Relaxed point defects in HgSnAg2Te4 (I-42m)

Each is one defect in a periodic cell, named by the atoms that it adds and removes. Nearby atoms may have rearranged, and its site needn't be the most stable one. Unless it was free, the lattice is the bulk crystal's, which may come from another functional.

One Ag vacancy (Ag11Hg6Sn6Te24), relaxed in r2SCAN+rVV10:
47
Lattice="3.2162 -9.6486 -6.4416 3.2162 9.6486 -6.4416 19.2971 -12.8647 -12.8832" pbc="T T T"
Ag 22.596 -12.776 -22.406
Te 20.909 -8.015 -21.008
Sn 19.302 -12.88 -19.323
Sn 19.333 -6.432 -19.326
Hg 22.423 -16.188 -19.214
Te 17.705 -14.49 -17.686
Te 20.899 -11.258 -17.695
Te 17.734 -8.014 -17.653
Te 20.866 -4.799 -17.65
Te 14.442 -4.834 -17.648
Te 21.006 -17.942 -17.521
Ag 19.376 -16.152 -16.22
Ag 16.079 -12.879 -16.116
Ag 19.317 -9.654 -16.068
Ag 16.094 -6.417 -16.09
Ag 12.77 -3.322 -15.999
Te 10.981 -4.92 -14.676
Te 14.491 -14.526 -14.558
Te 14.483 -8.061 -14.554
Te 14.479 -1.676 -14.567
Te 17.651 -11.236 -14.532
Te 17.717 -4.805 -14.521
Hg 12.754 -6.342 -12.993
Hg 12.871 -12.859 -12.884
Sn 16.092 -9.606 -12.857
Sn 9.656 -3.217 -12.916
Hg 12.877 -0.001 -12.885
Hg 6.536 0.113 -12.782
Te 14.53 -11.253 -11.205
Te 11.239 -8.084 -11.237
Te 8.041 -4.783 -11.24
Te 11.207 -1.618 -11.211
Te 7.936 1.877 -11.078
Ag 9.569 0.099 -9.774
Ag 12.873 -9.666 -9.658
Ag 9.627 -6.444 -9.709
Ag 6.43 -3.174 -9.667
Te 5.095 1.707 -8.234
Te 7.998 -8.024 -8.11
Te 4.873 -4.831 -8.086
Te 8.042 -1.553 -8.115
Hg 3.32 3.117 -6.556
Sn 6.394 -0.001 -6.458
Sn 6.418 -6.456 -6.407
Te 4.852 -1.613 -4.766
Ag 3.187 -0.027 -3.229
Te 1.574 -1.62 -1.645
